Relaxed structures from a DFT study of a neutral P atom on Ge's site in Cl-covered Ge(110)

They can include metastable forms and reference structures, such as a clean host or a free molecule. Learned potentials proposed many of the starting structures, and made any amorphous part.

A slab (Cl12Ge107H12P, net moment 1 μB), relaxed in r2SCAN+rVV10 with the first 24 atoms held:
132
Lattice="12.0007 0 0 0 11.3144 0 0 0 32.5" pbc="T T F"
H 0 0.889 6
H 4 0.889 6
H 8.001 0.889 6
H 2 3.354 6
H 6 3.354 6
H 10.001 3.354 6
H 0 6.546 6
H 4 6.546 6
H 8.001 6.546 6
H 2 9.011 6
H 6 9.011 6
H 10.001 9.011 6
Ge 0 0 7.257
Ge 4 0 7.257
Ge 8.001 0 7.257
Ge 2 4.243 7.257
Ge 6 4.243 7.257
Ge 10.001 4.243 7.257
Ge 0 5.657 7.257
Ge 4 5.657 7.257
Ge 8.001 5.657 7.257
Ge 2 9.9 7.257
Ge 6 9.9 7.257
Ge 10.001 9.9 7.257
Ge -0.001 1.414 9.24
Ge 4 1.414 9.241
Ge 8.002 1.414 9.24
Ge 1.999 2.825 9.234
Ge 6.001 2.825 9.234
Ge 10.001 2.827 9.236
Ge 0 7.072 9.241
Ge 4 7.075 9.233
Ge 8.001 7.072 9.241
Ge 1.999 8.485 9.235
Ge 6.001 8.485 9.235
Ge 10.001 8.484 9.236
Ge 4 0.001 11.239
Ge 8.002 0.001 11.238
Ge 11.999 0.001 11.238
Ge 2 4.241 11.224
Ge 6.001 4.241 11.224
Ge 10.001 4.243 11.227
Ge 0 5.657 11.238
Ge 4 5.655 11.22
Ge 8 5.657 11.238
Ge 1.999 9.901 11.226
Ge 6.002 9.901 11.226
Ge 10.001 9.898 11.229
Ge 4 1.416 13.243
Ge 8.003 1.415 13.241
Ge 11.998 1.415 13.241
Ge 1.998 2.829 13.22
Ge 6.003 2.829 13.22
Ge 10.001 2.832 13.224
Ge 0 7.068 13.242
Ge 4 7.071 13.214
Ge 8.001 7.068 13.242
Ge 1.999 8.484 13.219
Ge 6.001 8.484 13.219
Ge 10.001 8.482 13.224
Ge 1.998 4.246 15.213
Ge 6.003 4.246 15.213
Ge 10.001 4.24 15.224
Ge 4 5.658 15.21
Ge 1.996 9.902 15.211
Ge 6.004 9.902 15.211
Ge 10.001 9.895 15.218
Ge 4 11.312 15.247
Ge 8.004 11.312 15.246
Ge 11.997 11.312 15.246
Ge 8.004 5.662 15.255
Ge 11.997 5.662 15.255
Ge 1.994 2.816 17.194
Ge 6.007 2.816 17.194
Ge 10.001 2.817 17.213
Ge 4 7.083 17.199
Ge 1.998 8.489 17.201
Ge 6.003 8.489 17.201
Ge 10.001 8.505 17.228
Ge 0.001 1.401 17.262
Ge 4 1.411 17.257
Ge 8 1.401 17.262
Ge 8.006 7.076 17.27
Ge 11.995 7.076 17.27
Ge 2.003 4.248 19.162
Ge 5.997 4.248 19.162
Ge 10.001 4.232 19.199
Ge 4 5.646 19.177
Ge 2.01 9.889 19.2
Ge 5.991 9.889 19.199
Ge 10.001 9.942 19.214
Ge 0.025 0.016 19.304
Ge 7.975 0.016 19.304
Ge 8.004 5.649 19.281
Ge 11.997 5.649 19.281
Ge 4 11.312 19.275
Ge 2.047 8.406 21.132
Ge 5.953 8.406 21.132
Ge 10.001 2.792 21.164
Ge 2.051 2.872 21.163
Ge 5.95 2.872 21.163
Ge 10.001 8.481 21.153
Ge 4 1.424 21.296
Ge 0.044 1.461 21.328
Ge 7.956 1.461 21.328
Ge 4 6.931 21.266
Ge -0.001 7.095 21.287
Ge 8.001 7.095 21.287
Ge 10.001 4.245 23.086
Ge 2.117 4.356 23.098
Ge 5.884 4.356 23.098
Ge 2.026 9.845 23.066
Ge 5.974 9.845 23.066
Ge 10.001 9.928 23.085
Ge 4 11.218 23.245
Ge 0.022 5.599 23.259
Ge 7.978 5.599 23.259
Ge 0.037 11.215 23.256
Ge 7.964 11.215 23.256
P 4 5.736 23.513
Cl 2.034 2.989 24.75
Cl 5.967 2.989 24.75
Cl 10.001 2.965 24.809
Cl 2.109 8.538 24.777
Cl 5.892 8.538 24.777
Cl 10.001 8.675 24.827
Cl 0.069 0.428 25.344
Cl 4 0.426 25.335
Cl 7.931 0.428 25.344
Cl 8.025 6.107 25.352
Cl 11.976 6.107 25.352
Cl 4 5.715 25.626

A slab (Cl12Ge107H12P, net moment 0.7 μB), relaxed in r2SCAN+rVV10 with the first 24 atoms held:
132
Lattice="12.0007 0 0 0 11.3144 0 0 0 32.5" pbc="T T F"
H 0 0.889 6
H 4 0.889 6
H 8.001 0.889 6
H 2 3.354 6
H 6 3.354 6
H 10.001 3.354 6
H 0 6.546 6
H 4 6.546 6
H 8.001 6.546 6
H 2 9.011 6
H 6 9.011 6
H 10.001 9.011 6
Ge 0 0 7.257
Ge 4 0 7.257
Ge 8.001 0 7.257
Ge 2 4.243 7.257
Ge 6 4.243 7.257
Ge 10.001 4.243 7.257
Ge 0 5.657 7.257
Ge 4 5.657 7.257
Ge 8.001 5.657 7.257
Ge 2 9.9 7.257
Ge 6 9.9 7.257
Ge 10.001 9.9 7.257
Ge 0 1.416 9.236
Ge 4 1.415 9.237
Ge 8.001 1.416 9.236
Ge 2 2.828 9.24
Ge 6.001 2.828 9.24
Ge 10.001 2.828 9.241
Ge 0 7.073 9.237
Ge 4 7.072 9.238
Ge 8 7.073 9.236
Ge 2.001 8.485 9.24
Ge 6 8.485 9.24
Ge 10.001 8.485 9.24
Ge 0 0 11.229
Ge 4 0 11.231
Ge 8 0 11.229
Ge 2 4.242 11.239
Ge 6 4.242 11.239
Ge 10.001 4.242 11.239
Ge 0 5.658 11.229
Ge 4 5.658 11.233
Ge 8.001 5.658 11.229
Ge 2 9.898 11.238
Ge 6 9.898 11.238
Ge 10.001 9.899 11.238
Ge -0.001 1.412 13.227
Ge 4 1.413 13.229
Ge 8.001 1.412 13.227
Ge 1.999 2.828 13.243
Ge 6.001 2.828 13.243
Ge 10.001 2.828 13.244
Ge 4 7.072 13.232
Ge 8.002 7.071 13.227
Ge 11.999 7.07 13.227
Ge 1.999 8.487 13.243
Ge 6.001 8.487 13.243
Ge 10.001 8.49 13.245
Ge 0.002 0.004 15.228
Ge 4 0.003 15.23
Ge 7.999 0.003 15.228
Ge 4 5.651 15.229
Ge 8.004 5.654 15.221
Ge 11.997 5.654 15.221
Ge 6 9.901 15.25
Ge 1.998 4.24 15.253
Ge 6.002 4.24 15.253
Ge 10 4.231 15.26
Ge 2 9.901 15.25
Ge 10.001 9.9 15.258
Ge 0.009 1.411 17.228
Ge 4 1.419 17.223
Ge 7.991 1.41 17.228
Ge 4 7.089 17.212
Ge 8.005 7.065 17.214
Ge 11.996 7.065 17.215
Ge 2.006 2.842 17.274
Ge 5.995 2.841 17.274
Ge 10.001 2.819 17.279
Ge 1.991 8.486 17.262
Ge 6.009 8.486 17.261
Ge 10.001 8.487 17.273
Ge 4 0.001 19.209
Ge 4.001 5.66 19.199
Ge 8.012 5.651 19.203
Ge 11.989 5.651 19.203
Ge 0.006 11.298 19.212
Ge 7.994 11.297 19.212
Ge 1.991 4.244 19.313
Ge 6.01 4.243 19.314
Ge 10 4.225 19.303
Ge 2.014 9.888 19.287
Ge 5.985 9.888 19.287
Ge 10.001 9.899 19.295
P 4.001 7.093 21.105
Ge 0.001 1.409 21.174
Ge 4 1.404 21.193
Ge 8 1.408 21.174
Ge 8.013 7.079 21.164
Ge 11.988 7.079 21.165
Ge 2.003 2.795 21.314
Ge 5.998 2.795 21.315
Ge 10 2.797 21.326
Ge 2.02 8.462 21.326
Ge 5.981 8.462 21.325
Ge 10.001 8.51 21.338
Ge 4.001 5.677 22.971
Ge 8.032 5.66 23.106
Ge 11.969 5.66 23.107
Ge 0.015 11.296 23.117
Ge 3.998 11.299 23.149
Ge 7.983 11.294 23.116
Ge 1.982 4.349 23.224
Ge 6.019 4.349 23.226
Ge 10 4.282 23.308
Ge 2.015 9.941 23.343
Ge 5.982 9.941 23.341
Ge 10 9.988 23.34
Cl 3.998 7.112 24.567
Cl 0.09 1.319 24.803
Cl 7.906 1.317 24.802
Cl 8.004 6.947 24.823
Cl 11.998 6.947 24.823
Cl 4.001 1.255 24.876
Cl 2.13 3.919 25.331
Cl 5.872 3.92 25.334
Cl 9.999 3.799 25.409
Cl 10.001 9.497 25.441
Cl 1.979 9.489 25.454
Cl 6.019 9.488 25.452

A slab (Cl12Ge107H12P, net moment 0.7 μB), relaxed in r2SCAN+rVV10 with the first 24 atoms held:
132
Lattice="12.0007 0 0 0 11.3144 0 0 0 32.5" pbc="T T F"
H 0 0.889 6
H 4 0.889 6
H 8.001 0.889 6
H 2 3.354 6
H 6 3.354 6
H 10.001 3.354 6
H 0 6.546 6
H 4 6.546 6
H 8.001 6.546 6
H 2 9.011 6
H 6 9.011 6
H 10.001 9.011 6
Ge 0 0 7.257
Ge 4 0 7.257
Ge 8.001 0 7.257
Ge 2 4.243 7.257
Ge 6 4.243 7.257
Ge 10.001 4.243 7.257
Ge 0 5.657 7.257
Ge 4 5.657 7.257
Ge 8.001 5.657 7.257
Ge 2 9.9 7.257
Ge 6 9.9 7.257
Ge 10.001 9.9 7.257
Ge 0.001 1.416 9.236
Ge 4 1.416 9.236
Ge 8 1.416 9.236
Ge 2.001 2.829 9.24
Ge 6 2.829 9.24
Ge 10.001 2.828 9.24
Ge 0 7.073 9.236
Ge 4 7.072 9.24
Ge 8.001 7.073 9.236
Ge 2.001 8.485 9.241
Ge 6 8.485 9.241
Ge 10.001 8.486 9.24
Ge 0 0.001 11.229
Ge 4 0 11.228
Ge 8.001 0.001 11.229
Ge 2 4.244 11.237
Ge 6.001 4.243 11.237
Ge 10.001 4.24 11.239
Ge 4 5.659 11.238
Ge 8.002 5.658 11.229
Ge 11.999 5.658 11.229
Ge 2 9.899 11.239
Ge 6.001 9.899 11.239
Ge 10.001 9.9 11.237
Ge 0.002 1.411 13.229
Ge 4 1.412 13.226
Ge 7.998 1.411 13.229
Ge 2 2.828 13.239
Ge 6 2.828 13.239
Ge 10.001 2.828 13.245
Ge 4 7.077 13.24
Ge 8.004 7.073 13.224
Ge 11.998 7.073 13.224
Ge 1.998 8.487 13.245
Ge 6.003 8.487 13.245
Ge 10.001 8.496 13.247
Ge 0.008 0.006 15.232
Ge 7.992 0.006 15.232
Ge 1.993 4.241 15.247
Ge 6.008 4.241 15.247
Ge 4 5.641 15.232
Ge 8.004 5.662 15.221
Ge 11.997 5.662 15.221
Ge 4 11.312 15.221
Ge 10.001 4.242 15.253
Ge 2.006 9.889 15.259
Ge 5.994 9.889 15.259
Ge 10.001 9.909 15.26
Ge 0.005 1.429 17.223
Ge 4 1.408 17.213
Ge 7.996 1.429 17.223
Ge 4 7.065 17.234
Ge 8.01 7.075 17.214
Ge 11.991 7.075 17.214
Ge 2.017 2.843 17.264
Ge 5.983 2.843 17.265
Ge 10.001 2.838 17.269
Ge 1.99 8.486 17.288
Ge 6.01 8.486 17.288
Ge 10.001 8.502 17.274
Ge 4 0.001 19.204
Ge 8.004 0.005 19.199
Ge 11.997 0.004 19.199
P 4 5.67 19.193
Ge 8.004 5.676 19.208
Ge 11.997 5.677 19.208
Ge 10.001 4.236 19.297
Ge 2.021 4.26 19.302
Ge 5.98 4.26 19.302
Ge 1.997 9.911 19.295
Ge 6.004 9.911 19.295
Ge 10.001 9.904 19.302
Ge 0.005 1.444 21.15
Ge 4 7.063 21.107
Ge 4 1.42 21.176
Ge 7.995 1.444 21.15
Ge 8.017 7.092 21.177
Ge 11.985 7.092 21.177
Ge 2.017 2.826 21.338
Ge 5.983 2.826 21.338
Ge 10.001 2.82 21.321
Ge 1.992 8.464 21.294
Ge 6.009 8.464 21.294
Ge 10.001 8.501 21.34
Ge 4 5.609 23.037
Ge 0.014 0.004 23.087
Ge 7.987 0.004 23.087
Ge 8.013 5.659 23.118
Ge 11.988 5.659 23.118
Ge 4 11.298 23.109
Ge 1.986 4.321 23.309
Ge 6.014 4.321 23.31
Ge 10.001 4.306 23.299
Ge 2.005 9.958 23.281
Ge 5.995 9.958 23.281
Ge 10.001 10.002 23.318
Cl 4 7.063 24.623
Cl 0.073 1.314 24.79
Cl 4 1.281 24.818
Cl 7.927 1.314 24.79
Cl 8.033 6.953 24.829
Cl 11.968 6.953 24.829
Cl 10 3.795 25.393
Cl 2.045 3.868 25.415
Cl 5.956 3.868 25.416
Cl 1.976 9.486 25.386
Cl 6.024 9.486 25.386
Cl 10.001 9.537 25.425

A slab (Cl12Ge107H12P, net moment 1 μB), relaxed in r2SCAN+rVV10 with the first 24 atoms held:
132
Lattice="12.0007 0 0 0 11.3144 0 0 0 32.5" pbc="T T F"
H 0 0.889 6
H 4 0.889 6
H 8.001 0.889 6
H 2 3.354 6
H 6 3.354 6
H 10.001 3.354 6
H 0 6.546 6
H 4 6.546 6
H 8.001 6.546 6
H 2 9.011 6
H 6 9.011 6
H 10.001 9.011 6
Ge 0 0 7.257
Ge 4 0 7.257
Ge 8.001 0 7.257
Ge 2 4.243 7.257
Ge 6 4.243 7.257
Ge 10.001 4.243 7.257
Ge 0 5.657 7.257
Ge 4 5.657 7.257
Ge 8.001 5.657 7.257
Ge 2 9.9 7.257
Ge 6 9.9 7.257
Ge 10.001 9.9 7.257
Ge 0 1.415 9.238
Ge 4 1.417 9.238
Ge 8.001 1.413 9.239
Ge 1.999 2.829 9.239
Ge 6.001 2.827 9.239
Ge 10 2.827 9.237
Ge 4 7.074 9.239
Ge 8.001 7.073 9.238
Ge 11.999 7.072 9.238
Ge 1.999 8.484 9.236
Ge 6 8.485 9.238
Ge 10 8.486 9.237
Ge 0.001 0.005 11.236
Ge 3.999 0.003 11.234
Ge 8 0.003 11.237
Ge 2 4.243 11.235
Ge 6 4.243 11.234
Ge 10 4.235 11.236
Ge 4 5.656 11.237
Ge 8.002 5.656 11.23
Ge 11.999 5.656 11.231
Ge 1.999 9.901 11.229
Ge 6.001 9.902 11.231
Ge 10.002 9.901 11.233
Ge 0.008 1.409 13.245
Ge 4 1.419 13.233
Ge 7.992 1.408 13.245
Ge 2.006 2.842 13.241
Ge 5.994 2.84 13.24
Ge 10 2.821 13.238
Ge 4 7.081 13.236
Ge 8.004 7.066 13.231
Ge 11.997 7.067 13.231
Ge 1.995 8.483 13.225
Ge 6.005 8.483 13.228
Ge 10 8.488 13.233
Ge 3.999 0.007 15.233
Ge 10.001 4.231 15.238
Ge 8.006 5.654 15.233
Ge 11.996 5.655 15.233
Ge 2.017 9.886 15.23
Ge 5.982 9.886 15.232
Ge 10 9.892 15.24
Ge 0.005 11.3 15.248
Ge 7.994 11.3 15.247
Ge 1.998 4.249 15.254
Ge 6.004 4.248 15.253
Ge 4.001 5.676 15.252
Ge 0 1.404 17.242
Ge 4 1.409 17.242
Ge 8.001 1.405 17.241
Ge 1.999 2.821 17.241
Ge 6 2.82 17.241
Ge 10.001 2.82 17.242
Ge 0.005 7.049 17.243
Ge 7.995 7.048 17.243
P 4 7.067 17.245
Ge 2.019 8.476 17.241
Ge 5.98 8.475 17.242
Ge 10 8.486 17.245
Ge 4 0.004 19.249
Ge 1.996 4.25 19.229
Ge 6.004 4.249 19.228
Ge 10 4.233 19.244
Ge 11.995 5.649 19.249
Ge 4 5.67 19.236
Ge 10 9.896 19.247
Ge 0.004 11.298 19.237
Ge 7.994 11.297 19.235
Ge 8.006 5.649 19.25
Ge 2.016 9.891 19.251
Ge 5.982 9.89 19.251
Ge 0.009 1.427 21.221
Ge 3.999 1.436 21.232
Ge 7.99 1.426 21.219
Ge 2.006 2.823 21.221
Ge 5.992 2.822 21.221
Ge 10 2.798 21.222
Ge 3.999 7.097 21.232
Ge 8.004 7.084 21.232
Ge 11.996 7.085 21.23
Ge 1.994 8.465 21.235
Ge 6.004 8.463 21.235
Ge 10 8.47 21.233
Ge 1.998 4.286 23.163
Ge 5.997 4.285 23.164
Ge 9.999 4.265 23.166
Ge 3.998 5.623 23.176
Ge 8.003 5.613 23.17
Ge 11.993 5.615 23.167
Ge 1.998 9.941 23.17
Ge 6.001 9.94 23.17
Ge 10 9.937 23.176
Ge 4 11.278 23.171
Ge 8 11.28 23.169
Ge 11.999 11.281 23.171
Cl 0 0.815 25.134
Cl 3.999 0.81 25.135
Cl 7.994 0.818 25.132
Cl 1.997 3.411 25.115
Cl 5.997 3.414 25.118
Cl 10.003 3.414 25.129
Cl 3.999 6.47 25.144
Cl 8.01 6.474 25.128
Cl 11.99 6.478 25.124
Cl 2 9.07 25.123
Cl 5.999 9.069 25.123
Cl 9.997 9.084 25.139

A slab (Cl12Ge107H12P, net moment 1 μB), relaxed in r2SCAN+rVV10 with the first 24 atoms held:
132
Lattice="12.0007 0 0 0 11.3144 0 0 0 32.5" pbc="T T F"
H 0 0.889 6
H 4 0.889 6
H 8.001 0.889 6
H 2 3.354 6
H 6 3.354 6
H 10.001 3.354 6
H 0 6.546 6
H 4 6.546 6
H 8.001 6.546 6
H 2 9.011 6
H 6 9.011 6
H 10.001 9.011 6
Ge 0 0 7.257
Ge 4 0 7.257
Ge 8.001 0 7.257
Ge 2 4.243 7.257
Ge 6 4.243 7.257
Ge 10.001 4.243 7.257
Ge 0 5.657 7.257
Ge 4 5.657 7.257
Ge 8.001 5.657 7.257
Ge 2 9.9 7.257
Ge 6 9.9 7.257
Ge 10.001 9.9 7.257
Ge 0.005 1.411 9.243
Ge 4 1.419 9.236
Ge 7.996 1.41 9.244
Ge 2.005 2.835 9.241
Ge 5.995 2.834 9.24
Ge 10.001 2.823 9.237
Ge 4 7.082 9.239
Ge 8.004 7.07 9.238
Ge 11.995 7.069 9.238
Ge 1.994 8.481 9.234
Ge 6.005 8.483 9.236
Ge 10 8.487 9.238
Ge 3.999 0.008 11.232
Ge 1.993 4.243 11.247
Ge 6.006 4.243 11.246
Ge 10 4.23 11.233
Ge 4 5.665 11.243
Ge 8.005 5.654 11.23
Ge 11.995 5.654 11.231
Ge 2.016 9.889 11.23
Ge 5.985 9.89 11.232
Ge 10.002 9.895 11.235
Ge 0.005 11.306 11.24
Ge 7.997 11.304 11.241
Ge -0.001 1.405 13.237
Ge 4 1.411 13.238
Ge 8.002 1.404 13.237
Ge 1.998 2.823 13.238
Ge 6.002 2.822 13.237
Ge 10 2.824 13.237
Ge 0.004 7.052 13.237
P 4.002 7.067 13.225
Ge 7.996 7.052 13.237
Ge 2.018 8.478 13.238
Ge 5.985 8.48 13.24
Ge 10.001 8.49 13.236
Ge 4.001 0.008 15.244
Ge 10.001 4.234 15.241
Ge 1.997 4.251 15.226
Ge 6.003 4.251 15.224
Ge 4 5.677 15.22
Ge 8.006 5.657 15.245
Ge 11.996 5.657 15.246
Ge 2.017 9.889 15.248
Ge 10.001 9.895 15.24
Ge 0.006 11.303 15.234
Ge 7.997 11.304 15.234
Ge 5.986 9.891 15.25
Ge 0.008 1.414 17.234
Ge 4.001 1.422 17.244
Ge 7.995 1.416 17.234
Ge 2.007 2.842 17.236
Ge 5.995 2.843 17.236
Ge 10.002 2.825 17.241
Ge 4.002 7.086 17.234
Ge 8.006 7.069 17.247
Ge 11.997 7.071 17.247
Ge 10.002 8.49 17.246
Ge 1.994 8.485 17.251
Ge 6.008 8.485 17.251
Ge 0.002 0.005 19.241
Ge 4.002 0.003 19.241
Ge 8 0.005 19.24
Ge 10.002 4.245 19.24
Ge 2.002 4.251 19.239
Ge 6.001 4.25 19.238
Ge 0 5.656 19.246
Ge 4.001 5.656 19.233
Ge 8.003 5.655 19.246
Ge 2.001 9.91 19.245
Ge 6.002 9.91 19.245
Ge 10.002 9.91 19.244
Ge 0.003 1.435 21.227
Ge 4 1.438 21.224
Ge 8 1.435 21.225
Ge 2.001 2.817 21.221
Ge 6 2.817 21.221
Ge 10.002 2.812 21.222
Ge 0.001 7.096 21.223
Ge 4.001 7.094 21.222
Ge 8.001 7.094 21.225
Ge 2.002 8.475 21.224
Ge 6.001 8.473 21.224
Ge 10.001 8.474 21.225
Ge 2.001 4.289 23.158
Ge 5.998 4.288 23.16
Ge 10.001 4.284 23.159
Ge -0.001 5.625 23.16
Ge 4.001 5.63 23.168
Ge 8.001 5.622 23.162
Ge 2.002 9.944 23.163
Ge 6.001 9.942 23.162
Ge 10.001 9.941 23.166
Ge 0 11.28 23.169
Ge 4.002 11.282 23.164
Ge 8.001 11.281 23.167
Cl -0.001 0.816 25.132
Cl 4.002 0.819 25.127
Cl 7.999 0.818 25.13
Cl 1.994 3.418 25.112
Cl 6.003 3.421 25.115
Cl 10.005 3.422 25.117
Cl 4.001 6.47 25.136
Cl 8.005 6.481 25.121
Cl 12 6.485 25.118
Cl 2.007 9.074 25.117
Cl 5.996 9.074 25.117
Cl 9.999 9.077 25.123

A slab (Cl11Ge107H12P), relaxed in r2SCAN+rVV10 with the first 24 atoms held:
131
Lattice="12.0007 0 0 0 11.3144 0 0 0 32.5" pbc="T T F"
H 0 0.889 6
H 4 0.889 6
H 8.001 0.889 6
H 2 3.354 6
H 6 3.354 6
H 10.001 3.354 6
H 0 6.546 6
H 4 6.546 6
H 8.001 6.546 6
H 2 9.011 6
H 6 9.011 6
H 10.001 9.011 6
Ge 0 0 7.257
Ge 4 0 7.257
Ge 8.001 0 7.257
Ge 2 4.243 7.257
Ge 6 4.243 7.257
Ge 10.001 4.243 7.257
Ge 0 5.657 7.257
Ge 4 5.657 7.257
Ge 8.001 5.657 7.257
Ge 2 9.9 7.257
Ge 6 9.9 7.257
Ge 10.001 9.9 7.257
Ge -0.001 1.415 9.239
Ge 4 1.415 9.239
Ge 8.001 1.415 9.239
Ge 1.999 2.826 9.236
Ge 6.001 2.826 9.236
Ge 10.001 2.827 9.236
Ge 0 7.073 9.24
Ge 4 7.073 9.235
Ge 8.001 7.073 9.24
Ge 2 8.485 9.236
Ge 6.001 8.485 9.236
Ge 10.001 8.485 9.238
Ge -0.001 0.001 11.236
Ge 4 0.002 11.237
Ge 8.001 0.001 11.236
Ge 1.999 4.242 11.228
Ge 6.002 4.242 11.228
Ge 10.001 4.243 11.228
Ge 0 5.658 11.236
Ge 4 5.655 11.226
Ge 8.001 5.658 11.235
Ge 2 9.901 11.227
Ge 6.001 9.901 11.227
Ge 10.001 9.9 11.233
Ge 4 1.417 13.239
Ge 8.002 1.414 13.238
Ge 11.999 1.414 13.238
Ge 1.998 2.83 13.227
Ge 6.003 2.831 13.227
Ge 10.001 2.831 13.225
Ge 0 7.07 13.238
Ge 4 7.07 13.221
Ge 8.001 7.07 13.238
Ge 2 8.485 13.221
Ge 6 8.485 13.221
Ge 10.001 8.484 13.231
Ge 4 0.002 15.242
Ge 1.997 4.247 15.222
Ge 6.004 4.247 15.223
Ge 10.001 4.24 15.225
Ge 4 5.657 15.217
Ge 8.006 5.663 15.247
Ge 11.996 5.663 15.247
Ge 1.999 9.901 15.215
Ge 6.002 9.901 15.215
Ge 10.001 9.897 15.231
Ge 8.003 11.311 15.24
Ge 11.998 11.312 15.24
Ge 0.002 1.405 17.248
Ge 4 1.417 17.248
Ge 7.999 1.405 17.247
Ge 1.992 2.822 17.21
Ge 6.009 2.822 17.21
Ge 10.001 2.818 17.215
Ge 4 7.077 17.208
Ge 1.998 8.486 17.206
Ge 6.003 8.485 17.206
Ge 10.001 8.506 17.248
Ge 8.008 7.075 17.257
Ge 11.994 7.076 17.258
Ge 1.993 4.24 19.194
Ge 6.007 4.24 19.195
Ge 10.001 4.229 19.206
Ge 4 5.626 19.171
Ge 2.009 9.895 19.199
Ge 5.991 9.895 19.199
Ge 10.001 9.946 19.242
Ge 0.025 0.016 19.278
Ge 4 0.001 19.255
Ge 7.976 0.016 19.277
Ge 8.01 5.654 19.264
Ge 11.992 5.654 19.264
Ge 2.024 8.421 21.139
Ge 5.977 8.421 21.139
Ge 10.001 2.776 21.167
Ge 2.043 2.869 21.21
Ge 5.958 2.869 21.211
Ge 4.001 6.984 21.183
Ge 10.001 8.517 21.216
Ge 4.001 1.428 21.263
Ge 0.048 1.452 21.291
Ge 7.953 1.453 21.29
Ge 8.02 7.104 21.258
Ge 11.982 7.104 21.258
Ge 10.001 4.246 23.076
Ge 2.17 4.447 23.075
Ge 5.831 4.447 23.076
Ge 2.034 9.847 23.086
Ge 5.968 9.847 23.085
Ge 0.022 5.607 23.201
Ge 7.98 5.606 23.202
Ge 10.002 9.981 23.168
Ge 0.06 11.244 23.224
Ge 4.001 11.234 23.201
Ge 7.942 11.245 23.223
P 4 5.91 23.26
Cl 10.001 3.09 24.882
Cl 2.221 3.394 24.942
Cl 5.78 3.396 24.944
Cl 2.131 8.648 24.869
Cl 5.871 8.647 24.868
Cl 10 8.955 25.049
Cl 4.001 0.591 25.24
Cl 0.219 0.665 25.236
Cl 7.782 0.666 25.234
Cl 8.092 6.259 25.245
Cl 11.91 6.26 25.245
